Relaxed structures from a DFT study of these cases:
- an O vacancy with added N near the interface of amorphous HfO2 on amorphous InGaZn4O7
- an O vacancy near the interface of amorphous HfO2 on amorphous InGaZn4O7

They can include metastable forms and reference structures, such as a clean host or a free molecule. Learned potentials proposed many of the starting structures, and made any amorphous part.

A periodic cell (Ga11Hf40In11NO156Zn44, charge +2, net moment 1 μB), relaxed in r2SCAN:
263
Lattice="11 0 0 0 11 0 0 0 26.5684" pbc="T T T"
O 4.426 8.605 0.034
O 2.956 6.44 0.605
O 10.939 7.142 0.6
In 1.45 2.596 0.82
O 6.754 9.008 0.922
O 9.696 9.527 0.925
Zn 7.299 7.147 1.13
Zn 0.097 10.85 1.053
O 1.882 10.018 1.167
O 6.154 5.576 1.323
Zn 2.861 8.388 1.311
O 5.162 0.008 1.498
Zn 5.85 1.836 1.457
O 1.235 4.534 1.463
In 7.953 10.551 1.607
Zn 4.374 5.969 1.943
Zn 3.294 0.099 2.039
O 10.8 1.622 2.006
Zn 10.111 7.927 2.22
O 7.73 1.481 2.323
O 2.575 1.877 2.439
Zn 5.5 9.196 2.486
O 5.308 3.3 2.584
O 8.833 4.151 2.694
Zn 6.863 4.383 2.72
Ga 9.239 2.39 2.78
O 8.359 7.277 2.816
O 4.203 7.829 2.764
Zn 1.399 5.194 3.228
O 3.38 5.463 3.614
O 6.995 9.981 3.595
Zn 0.924 1.851 3.675
O 0.029 6.491 3.688
In 3.659 3.228 3.751
O 10.21 9.168 3.943
O 3.924 10.565 3.907
In 8.961 5.718 4.149
Zn 5.706 0.243 4.378
O 1.646 3.526 4.441
O 9.883 1.876 4.515
Ga 3.634 7.142 4.462
O 2.132 8.334 4.518
Zn 8.127 8.681 4.462
O 7.005 4.881 4.651
Zn 10.048 10.943 4.711
Ga 0.35 7.935 4.793
O 1.211 0.304 5.018
O 4.954 2.059 5.033
Ga 2.672 10.037 5.079
Zn 6.285 3.362 5.496
O 8.172 7.199 5.705
O 4.975 7.396 5.679
Zn 0.915 4.656 5.931
O 9.925 4.934 5.89
Zn 9.45 3.041 6.107
Zn 6.433 6.142 6.113
O 8.797 10.409 6.107
O 2.186 6.015 6.413
O 5.917 10.841 6.388
Ga 1.114 1.352 6.566
O 10.992 7.916 6.587
Zn 4.616 1.311 6.781
O 7.665 2.41 6.773
Zn 5.285 8.979 6.752
O 3.233 9.514 6.783
O 0.348 2.955 6.936
O 5.275 4.5 6.916
Ga 7.587 0.493 6.959
O 2.778 1.153 7.337
In 9.362 6.542 7.346
Zn 10.069 9.529 7.322
Zn 3.618 5.275 7.463
O 0.091 0.217 7.63
Zn 1.826 7.549 7.619
O 7.54 5.517 8.054
Ga 2.557 10.438 8.299
O 6.272 8.319 8.374
In 6.513 3.644 8.456
O 5.137 2.016 8.553
Zn 0.566 3.865 8.712
O 10.631 5.564 8.732
O 9.316 8.376 8.749
O 7.587 0.249 8.778
O 3.444 6.869 8.865
O 1.44 9.046 8.852
O 2.521 4.108 8.973
Zn 3.255 2.337 9.199
Ga 0.083 0.915 9.332
Zn 4.554 8.353 9.434
O 4.09 10.249 9.46
Zn 5.658 0.514 9.654
O 1.907 0.808 9.707
In 6.654 6.457 9.692
O 10.546 2.573 9.781
In 7.636 9.33 9.826
O 5.287 4.855 10.116
In 10.863 8.895 10.267
O 10.01 10.859 10.337
Zn 8.212 1.307 10.467
O 7.299 3.067 10.458
In 3.239 5.508 10.453
Ga 10.239 5.867 10.474
O 8.391 6.088 10.921
O 5.939 8.046 10.911
O 0.496 7.069 11.068
O 6.808 10.96 11.144
O 4.012 1.943 11.15
In 3.013 10.919 11.246
Zn 5.528 3.309 11.428
O 8.913 8.848 11.503
Zn 8.404 4.208 11.627
Zn 10.753 2.547 11.74
O 10.419 4.486 11.708
O 1.388 9.725 11.894
O 3.681 6.894 12.117
O 2.289 4.614 12.163
Zn 1.986 7.908 12.161
O 9.083 1.542 12.336
Zn 2.678 2.728 12.294
Zn 9.479 10.578 12.258
N 4.369 9.871 12.534
Zn 8.344 7.361 12.574
Ga 5.111 7.988 12.675
O 1.076 1.696 12.863
Zn 6.586 10.898 13.037
Zn 0.516 5.417 13.089
O 5.154 4.06 13.229
O 6.58 7.049 13.426
Zn 3.576 5.276 13.537
O 4.609 10.751 13.537
O 8.238 4.103 13.567
Zn 1.061 10.735 13.723
O 6.614 1.708 13.845
O 1.39 7.097 13.804
Ga 8.378 2.291 13.937
O 9.597 6.598 13.9
O 10.223 9.915 13.91
Zn 6.567 5.115 13.971
O 3.127 2.595 14.24
O 7.258 9.584 14.26
Zn 10.735 8.076 14.398
O 10.995 4.16 14.604
O 4.527 8.077 14.644
Hf 4.996 2.386 14.849
Hf 1.231 2.579 14.94
O 2.279 9.697 14.918
O 9.389 1.501 15.239
Hf 9.347 5.162 15.356
O 3.12 5.654 15.393
Hf 2.566 7.628 15.436
Zn 4.248 10.043 15.419
Hf 8.795 10.333 15.419
O 0.967 0.782 15.55
Hf 6.588 7.834 15.504
O 7.351 5.892 15.62
O 5.195 3.873 16.09
O 4.794 0.86 16.158
O 8.19 3.706 16.225
O 0.685 7.902 16.204
O 8.461 8.36 16.187
O 7.555 0.49 16.542
O 1.969 3.263 16.678
O 10.29 9.949 16.653
O 5.724 9.262 16.784
Hf 1.341 10.258 16.884
O 5.523 6.683 17.037
O 9.86 6.004 17.101
O 2.997 8.839 17.147
Hf 3.449 4.637 17.177
Hf 8.772 2.065 17.327
Hf 6.725 4.801 17.461
Hf 10.134 8.011 17.534
Hf 5.937 0.185 17.749
O 2.03 0.708 18.013
O 10.312 3.49 17.963
O 3.021 6.314 18.229
Hf 4.541 7.968 18.194
O 10.275 1.014 18.283
Hf 1 2.317 18.476
O 7.369 3.027 18.452
O 4.994 4.37 18.528
O 0.429 9.369 18.666
O 7.808 5.936 18.797
O 7.659 0.514 18.995
O 2.494 3.829 19.039
O 8.795 8.745 18.953
O 4.938 9.886 19.002
O 5.108 1.529 19.173
Hf 9.729 5.11 19.177
O 0.275 6.818 19.264
Hf 9.46 10.681 19.635
O 5.688 7.424 19.825
Hf 1.897 5.671 20.033
Hf 4.274 3.243 20.092
Hf 7.744 7.647 20.278
O 0.842 1.895 20.44
O 0.267 4.457 20.389
Hf 1.16 8.806 20.408
Hf 7.379 2.12 20.472
O 8.845 3.72 20.465
Hf 4.447 0.008 20.576
O 2.816 7.562 20.608
O 2.5 10.315 20.604
O 9.171 1.246 20.897
O 9.123 6.422 20.973
O 5.96 3.531 21.096
O 10.982 10.373 21.072
O 3.486 4.899 21.217
O 3.465 1.688 21.263
O 8.443 9.584 21.319
O 6.276 0.537 21.375
Hf 10.355 2.864 21.516
Hf 4.744 7.436 21.674
Hf 1.69 0.718 21.92
O 4.798 9.486 21.896
O 6.8 7.997 22.132
O 0.044 8.059 22.095
O 1.33 5.933 22.291
O 5.736 5.938 22.619
O 7.667 2.506 22.692
Hf 10.047 6.161 22.745
Hf 6.709 10.047 22.655
O 1.527 3.109 22.781
O 10.875 1.123 22.94
Hf 9.992 9.914 22.865
Hf 6.456 4.105 23.046
O 10.249 4.127 23.105
Hf 2.751 4.559 23.1
O 1.686 9.749 23.1
O 3.628 7.414 23.375
O 8.186 5.484 23.537
Hf 1.612 7.707 23.48
O 4.525 3.513 23.606
O 8.339 10.835 23.623
O 9.008 8.067 23.688
O 2.36 1.009 23.886
Hf 7.097 7.127 24.121
O 5.732 0.652 24.231
Hf 0.51 2.403 24.521
O 6.183 8.965 24.469
Hf 7.724 1.506 24.626
O 0.018 6.758 24.589
O 2.427 5.713 24.759
O 10.765 9.726 24.805
Hf 4.072 1.905 24.869
Zn 9.128 4.108 24.869
O 7.156 3.555 25.015
O 9.539 2.114 25.051
Hf 1.872 10.412 25.144
O 5.632 6.096 25.232
O 2.123 8.37 25.339
Hf 3.927 7.111 25.443
O 2.37 3.011 25.505
O 10.977 4.125 25.697
Hf 9.871 8.147 25.713
O 3.705 0.059 25.796
O 8.165 7.131 25.932
Hf 5.595 10.207 26.04
O 0.81 0.947 26.076
O 7.298 0.412 26.315
Zn 5.924 4.404 26.311
O 5.048 2.65 26.418
Hf 1.074 5.686 26.364

A periodic cell (Ga11Hf40In11NO156Zn44, charge +2, net moment 1 μB), relaxed in r2SCAN:
263
Lattice="11 0 0 0 11 0 0 0 26.5684" pbc="T T T"
O 4.413 8.571 0.078
O 2.939 6.417 0.631
O 10.929 7.115 0.596
In 1.469 2.567 0.804
O 6.744 8.973 0.947
O 9.696 9.505 0.917
Zn 7.307 7.119 1.139
Zn 0.105 10.821 1.063
O 1.88 9.981 1.201
O 6.152 5.554 1.327
Zn 5.87 1.795 1.449
Zn 2.861 8.355 1.386
O 1.216 4.496 1.455
O 5.163 10.974 1.508
In 7.952 10.517 1.618
Zn 3.298 0.07 2.047
O 10.823 1.598 2.003
Zn 4.395 5.993 1.978
Zn 10.121 7.919 2.213
O 7.763 1.454 2.314
O 2.599 1.862 2.422
Zn 5.489 9.151 2.525
O 5.363 3.25 2.594
O 8.858 4.138 2.687
Zn 6.89 4.366 2.71
Ga 9.263 2.375 2.769
O 8.375 7.267 2.813
O 4.183 7.798 2.847
Zn 1.421 5.174 3.204
O 3.401 5.412 3.601
O 6.99 9.966 3.601
Zn 0.95 1.842 3.663
In 3.69 3.204 3.732
O 0.06 6.492 3.673
O 10.215 9.174 3.929
O 3.929 10.581 3.926
In 8.993 5.715 4.135
Zn 5.714 0.225 4.396
O 1.674 3.506 4.431
O 9.911 1.884 4.511
O 2.131 8.355 4.514
Zn 8.147 8.698 4.473
O 7.039 4.891 4.639
Ga 3.557 7.044 4.588
Zn 10.077 10.952 4.701
Ga 0.357 7.946 4.778
O 1.226 0.307 5.022
O 4.985 2.053 5.033
Ga 2.684 10.036 5.091
Zn 6.314 3.365 5.468
O 8.207 7.208 5.697
O 4.972 7.379 5.732
Zn 0.985 4.69 5.891
O 9.983 4.959 5.879
Zn 9.496 3.064 6.091
Zn 6.465 6.153 6.091
O 8.801 10.401 6.071
O 2.314 6.1 6.212
O 5.917 10.824 6.413
Ga 1.14 1.376 6.556
O 0.045 7.939 6.587
O 7.699 2.429 6.74
Zn 4.648 1.337 6.783
Zn 5.264 8.953 6.833
O 3.202 9.486 6.817
Ga 7.604 0.506 6.92
O 0.406 2.998 6.922
O 5.297 4.498 6.891
O 2.806 1.152 7.324
In 9.394 6.565 7.331
Zn 10.096 9.559 7.298
Zn 3.682 5.377 7.417
Zn 1.94 7.688 7.519
O 0.057 0.281 7.604
O 7.548 5.571 8.031
Ga 2.589 10.485 8.338
In 6.548 3.689 8.427
O 5.159 2.059 8.548
O 6.211 8.358 8.497
O 7.622 0.296 8.736
Zn 0.56 3.893 8.701
O 10.621 5.583 8.731
O 3.445 6.925 8.74
O 9.313 8.412 8.719
O 2.51 4.193 8.934
O 1.442 9.118 8.863
Zn 3.269 2.43 9.166
Ga 0.084 0.957 9.313
O 4.097 10.29 9.531
Zn 5.696 0.531 9.6
O 1.908 0.882 9.688
In 6.676 6.538 9.678
Zn 4.484 8.36 9.674
O 10.525 2.611 9.776
In 7.678 9.396 9.828
O 5.279 4.99 10.12
In 10.852 8.935 10.229
O 10.008 10.896 10.309
Zn 8.233 1.384 10.429
O 7.304 3.144 10.435
In 3.21 5.622 10.394
Ga 10.24 5.912 10.468
O 8.396 6.118 10.915
O 0.495 7.124 11.042
O 6.876 0.023 11.084
O 3.948 2.16 11.094
O 6.118 8.162 11.052
In 3.01 0.055 11.27
Zn 5.51 3.403 11.368
O 8.962 8.871 11.501
Zn 8.407 4.258 11.648
O 3.673 7.447 11.56
Zn 10.732 2.595 11.737
O 10.454 4.544 11.713
O 1.386 9.889 11.939
Zn 1.939 8.05 12.119
O 2.411 4.823 12.203
Zn 9.505 10.62 12.236
O 9.09 1.575 12.316
Zn 2.622 2.863 12.264
Zn 8.316 7.395 12.559
Ga 5.147 7.838 12.643
N 4.5 10.729 12.755
O 1.08 1.827 12.888
Zn 6.479 10.768 12.938
Zn 0.549 5.49 13.07
O 5.218 3.995 13.229
O 6.573 6.933 13.45
O 8.256 4.075 13.579
O 1.417 7.171 13.739
O 4.019 0.443 13.805
Zn 3.56 4.914 13.821
Zn 1.073 10.797 13.758
O 6.604 1.591 13.887
Ga 8.338 2.253 13.918
O 9.569 6.628 13.907
O 10.218 9.948 13.897
Zn 6.577 5.028 14.061
O 7.242 9.544 14.217
O 3.067 2.93 14.279
Zn 10.719 8.107 14.354
O 4.489 8.187 14.407
O 0.012 4.249 14.611
Hf 4.952 2.281 14.819
Hf 1.185 2.644 14.964
O 2.25 9.719 14.989
O 9.374 1.492 15.229
Hf 9.339 5.187 15.368
Hf 2.518 7.669 15.411
Zn 4.197 10.123 15.419
Hf 8.768 10.327 15.388
O 3.122 5.723 15.486
Hf 6.569 7.837 15.486
O 0.982 0.818 15.551
O 7.35 5.893 15.662
O 5.173 3.846 16.058
O 8.2 3.703 16.226
O 0.643 7.823 16.156
O 8.406 8.37 16.197
O 4.761 0.927 16.293
O 7.551 0.455 16.548
O 10.285 9.918 16.597
O 1.927 3.292 16.717
O 5.619 9.278 16.685
Hf 1.316 10.287 16.913
O 5.475 6.697 16.992
O 9.84 5.999 17.137
Hf 3.45 4.614 17.223
O 2.928 8.784 17.185
Hf 8.774 2.044 17.312
Hf 6.714 4.746 17.457
Hf 10.111 8.011 17.517
Hf 5.938 0.171 17.771
O 2.028 0.723 18.027
O 10.29 3.467 17.965
Hf 4.503 7.932 18.195
O 10.272 0.978 18.265
O 3.05 6.272 18.329
O 7.353 2.976 18.433
Hf 0.981 2.323 18.5
O 4.997 4.319 18.539
O 0.381 9.365 18.653
O 7.771 5.887 18.805
O 8.772 8.706 18.948
O 7.657 0.474 19.007
O 4.955 9.844 18.992
O 2.5 3.79 19.075
O 5.128 1.494 19.216
Hf 9.704 5.09 19.194
O 0.3 6.825 19.312
Hf 9.453 10.647 19.635
O 5.662 7.391 19.828
Hf 4.269 3.198 20.121
Hf 1.895 5.633 20.086
Hf 7.722 7.613 20.284
O 0.823 1.851 20.45
O 0.254 4.412 20.374
Hf 1.125 8.744 20.395
Hf 7.363 2.074 20.475
O 8.832 3.677 20.454
O 2.486 10.264 20.582
Hf 4.435 10.954 20.58
O 2.781 7.526 20.688
O 9.163 1.206 20.899
O 9.109 6.385 20.973
O 5.962 3.497 21.106
O 10.971 10.324 21.07
O 3.455 1.636 21.27
O 3.487 4.854 21.257
O 8.431 9.542 21.317
O 6.265 0.494 21.389
Hf 10.338 2.824 21.523
Hf 4.732 7.388 21.689
Hf 1.677 0.662 21.915
O 4.784 9.443 21.902
O 0.036 8.015 22.097
O 6.787 7.961 22.142
O 1.319 5.874 22.311
O 5.74 5.896 22.631
O 7.669 2.466 22.697
Hf 6.694 10.009 22.67
O 1.505 3.066 22.779
Hf 10.034 6.13 22.758
O 10.864 1.075 22.942
Hf 9.98 9.871 22.865
Hf 6.457 4.065 23.057
O 10.229 4.094 23.1
Hf 2.74 4.5 23.139
O 1.681 9.707 23.094
O 3.64 7.378 23.4
Hf 1.622 7.665 23.469
O 4.526 3.464 23.608
O 8.18 5.449 23.556
O 8.329 10.793 23.628
O 8.998 8.03 23.689
O 2.36 0.964 23.878
Hf 7.08 7.089 24.134
O 5.729 0.611 24.233
Hf 0.502 2.357 24.519
O 6.168 8.925 24.486
Hf 7.72 1.464 24.634
O 0.016 6.729 24.587
O 2.425 5.683 24.776
O 10.759 9.697 24.802
Hf 4.075 1.854 24.866
Zn 9.123 4.069 24.877
O 7.148 3.513 25.026
O 9.534 2.074 25.059
Hf 1.867 10.371 25.135
O 5.617 6.061 25.245
O 2.119 8.337 25.331
O 2.37 2.984 25.472
Hf 3.914 7.086 25.474
O 10.978 4.091 25.686
Hf 9.866 8.119 25.711
O 3.698 0.015 25.799
O 8.158 7.106 25.936
O 0.819 0.913 26.076
Hf 5.585 10.164 26.066
O 7.287 0.377 26.324
Zn 5.905 4.368 26.322
O 5.03 2.611 26.423
Hf 1.064 5.659 26.367

A periodic cell (Ga11Hf40In11NO156Zn44, charge +1), relaxed in r2SCAN:
263
Lattice="11 0 0 0 11 0 0 0 26.5684" pbc="T T T"
O 4.407 8.572 0.073
O 2.933 6.426 0.636
O 10.918 7.112 0.582
In 1.468 2.541 0.834
O 6.744 8.991 0.942
O 9.698 9.512 0.898
Zn 7.315 7.136 1.136
Zn 0.121 10.809 1.09
O 6.163 5.567 1.321
O 1.88 9.985 1.308
Zn 5.873 1.798 1.428
Zn 2.864 8.364 1.385
O 1.212 4.487 1.458
O 5.148 10.981 1.523
In 7.961 10.533 1.601
O 10.84 1.592 2.03
Zn 4.41 6.024 1.97
Zn 3.301 0.068 2.126
Zn 10.142 7.934 2.203
O 7.78 1.464 2.321
O 2.607 1.871 2.462
Zn 5.508 9.167 2.534
O 5.385 3.258 2.578
O 8.882 4.149 2.693
Zn 6.91 4.381 2.707
Ga 9.28 2.384 2.783
O 8.396 7.284 2.803
O 4.195 7.824 2.846
Zn 1.443 5.197 3.193
O 3.426 5.443 3.601
O 7.016 9.984 3.598
Zn 0.967 1.872 3.712
In 3.716 3.237 3.727
O 0.098 6.536 3.656
O 10.25 9.209 3.912
O 3.965 10.612 3.998
In 9.022 5.739 4.134
Zn 5.765 0.279 4.38
O 1.702 3.554 4.428
O 9.943 1.909 4.524
Zn 8.188 8.73 4.477
O 7.066 4.917 4.629
Ga 3.588 7.073 4.595
O 2.177 8.398 4.569
Zn 10.122 10.974 4.719
Ga 0.394 7.987 4.765
O 5.01 2.099 5.032
O 1.258 0.333 5.09
Ga 2.726 10.07 5.175
Zn 6.347 3.401 5.488
O 8.26 7.232 5.685
O 5.031 7.426 5.692
Zn 1.038 4.727 5.902
O 10.037 4.997 5.872
Zn 9.545 3.105 6.106
Zn 6.512 6.187 6.093
O 8.857 10.418 6.086
O 2.37 6.14 6.239
O 5.984 10.887 6.398
Ga 1.157 1.388 6.637
O 0.088 7.971 6.572
O 7.748 2.464 6.735
Zn 5.351 9.018 6.733
Zn 4.647 1.345 6.76
Ga 7.676 0.548 6.929
O 0.453 3.038 6.919
O 5.339 4.556 6.889
O 3.276 9.543 6.902
In 9.462 6.605 7.336
Zn 10.173 9.593 7.342
O 2.829 1.178 7.403
Zn 3.698 5.369 7.455
Zn 1.958 7.714 7.545
O 0.05 0.337 7.679
O 7.625 5.572 7.982
In 6.57 3.715 8.435
O 6.319 8.397 8.365
O 5.191 2.087 8.496
Ga 2.62 10.509 8.473
O 7.704 0.331 8.748
Zn 0.61 3.912 8.712
O 10.73 5.64 8.735
O 9.376 8.426 8.714
O 3.474 6.984 8.815
O 1.417 9.144 8.848
O 2.577 4.236 8.882
Zn 3.281 2.446 9.152
Ga 0.124 0.944 9.421
Zn 4.605 8.437 9.445
Zn 5.718 0.586 9.546
In 6.777 6.539 9.622
O 4.127 10.326 9.668
O 1.953 0.862 9.788
O 10.595 2.631 9.776
In 7.727 9.419 9.785
O 5.351 5.004 10.036
In 10.907 8.952 10.318
O 7.318 3.158 10.436
In 3.279 5.613 10.415
O 10.061 10.884 10.436
Zn 8.218 1.385 10.495
Ga 10.348 5.93 10.486
O 8.474 6.099 10.862
O 6.061 8.144 10.856
O 3.978 2.275 11.04
O 6.771 0.034 11.052
O 0.577 7.16 11.118
Zn 5.549 3.478 11.388
O 8.967 8.788 11.425
In 3.17 0.242 11.471
Zn 8.47 4.25 11.629
Zn 10.772 2.584 11.741
O 10.48 4.544 11.714
O 1.75 9.808 12.001
O 2.297 4.798 12.114
O 3.822 6.973 12.053
O 9.097 1.641 12.304
Zn 2.668 2.932 12.314
Zn 2.126 7.952 12.272
Zn 9.195 10.537 12.349
Ga 5.392 7.868 12.546
Zn 8.468 7.324 12.557
O 1.131 1.776 12.828
Zn 6.229 0.148 12.911
Zn 0.53 5.452 13.145
O 4.312 0.521 13.228
O 5.107 4.133 13.198
O 6.746 6.917 13.395
O 8.305 4.145 13.575
Zn 3.564 5.384 13.571
O 7.672 10.173 13.675
Zn 1.133 10.652 13.726
O 6.619 1.9 13.836
O 10.341 9.879 13.83
Ga 8.399 2.319 13.925
O 9.654 6.581 13.934
O 1.464 7.08 13.857
Zn 6.589 5.029 13.982
N 5.072 8.797 14.179
O 3.009 2.877 14.28
Zn 10.796 8.084 14.343
O 10.965 4.175 14.642
Hf 4.886 2.336 14.727
O 4.398 7.598 14.804
Zn 4.055 10.334 14.841
Hf 1.142 2.544 14.912
O 2.298 9.498 15.044
O 9.47 1.537 15.219
Hf 8.816 10.432 15.282
Hf 9.319 5.153 15.387
O 3.007 5.534 15.433
O 1.13 0.681 15.461
Hf 6.426 7.723 15.581
O 7.305 5.839 15.66
Hf 2.427 7.471 15.714
O 8.339 8.472 15.997
O 4.746 0.786 16.067
O 5.142 3.764 16.088
O 8.157 3.667 16.223
O 0.535 7.769 16.233
O 7.517 0.476 16.467
O 10.31 9.954 16.525
O 1.835 3.173 16.708
O 5.751 9.135 16.911
Hf 1.332 10.23 16.919
Hf 3.384 4.487 17.14
O 5.462 6.588 17.099
O 9.732 6.047 17.161
Hf 8.702 2.034 17.332
Hf 9.911 8.1 17.405
O 2.826 8.756 17.383
Hf 6.651 4.739 17.461
Hf 5.875 0.108 17.665
O 1.954 0.692 18.043
O 10.229 3.488 17.976
O 2.9 6.208 18.109
Hf 4.5 7.962 18.229
O 10.213 0.992 18.262
Hf 0.917 2.307 18.49
O 7.316 2.993 18.465
O 4.929 4.313 18.534
O 0.196 9.377 18.665
O 7.718 5.875 18.847
O 7.614 0.483 18.94
O 8.624 8.721 18.894
O 2.453 3.746 19.05
O 4.88 9.864 19.001
O 5.056 1.475 19.148
Hf 9.666 5.104 19.195
O 0.317 6.836 19.38
Hf 9.413 10.631 19.616
O 5.637 7.388 19.844
Hf 1.885 5.623 19.988
Hf 4.232 3.181 20.084
Hf 7.676 7.598 20.271
Hf 1.079 8.706 20.334
Hf 7.332 2.07 20.449
O 0.229 4.416 20.368
O 0.787 1.851 20.458
O 8.796 3.688 20.47
O 2.818 7.51 20.543
O 2.446 10.243 20.568
Hf 4.393 10.965 20.562
O 9.128 1.203 20.876
O 9.098 6.407 20.965
O 5.918 3.472 21.1
O 10.946 10.316 21.059
O 3.456 4.861 21.21
O 3.408 1.632 21.259
O 8.408 9.543 21.301
O 6.236 0.493 21.359
Hf 10.305 2.828 21.513
Hf 4.689 7.403 21.679
Hf 1.644 0.641 21.891
O 4.746 9.453 21.905
O 0.022 8.039 22.093
O 6.753 7.972 22.139
O 1.3 5.915 22.305
O 5.703 5.901 22.615
O 7.641 2.463 22.694
Hf 10.022 6.135 22.737
Hf 6.652 10.02 22.659
O 1.494 3.11 22.81
Hf 9.941 9.879 22.838
O 10.843 1.08 22.937
Hf 6.425 4.067 23.035
O 10.206 4.103 23.09
Hf 2.725 4.551 23.094
O 1.701 9.719 23.097
O 3.584 7.361 23.381
O 8.151 5.456 23.531
Hf 1.574 7.688 23.483
O 4.497 3.48 23.609
O 8.295 10.793 23.623
O 8.976 8.028 23.673
O 2.33 0.989 23.867
Hf 7.058 7.093 24.116
O 5.704 0.614 24.226
Hf 0.493 2.364 24.52
O 6.139 8.931 24.483
Hf 7.698 1.477 24.618
O 10.992 6.727 24.584
O 2.411 5.671 24.789
O 10.751 9.677 24.764
Hf 4.046 1.873 24.862
Zn 9.103 4.074 24.853
O 9.515 2.077 25.045
O 7.129 3.526 25.011
Hf 1.85 10.388 25.106
O 5.594 6.072 25.237
O 2.107 8.355 25.343
O 2.348 2.958 25.526
Hf 3.888 7.091 25.466
O 10.953 4.094 25.681
Hf 9.849 8.118 25.696
O 3.675 0.019 25.793
O 8.138 7.113 25.922
O 0.793 0.893 26.08
Hf 5.563 10.172 26.062
O 7.254 0.405 26.329
Zn 5.895 4.381 26.313
O 5.023 2.621 26.412
Hf 1.049 5.643 26.368
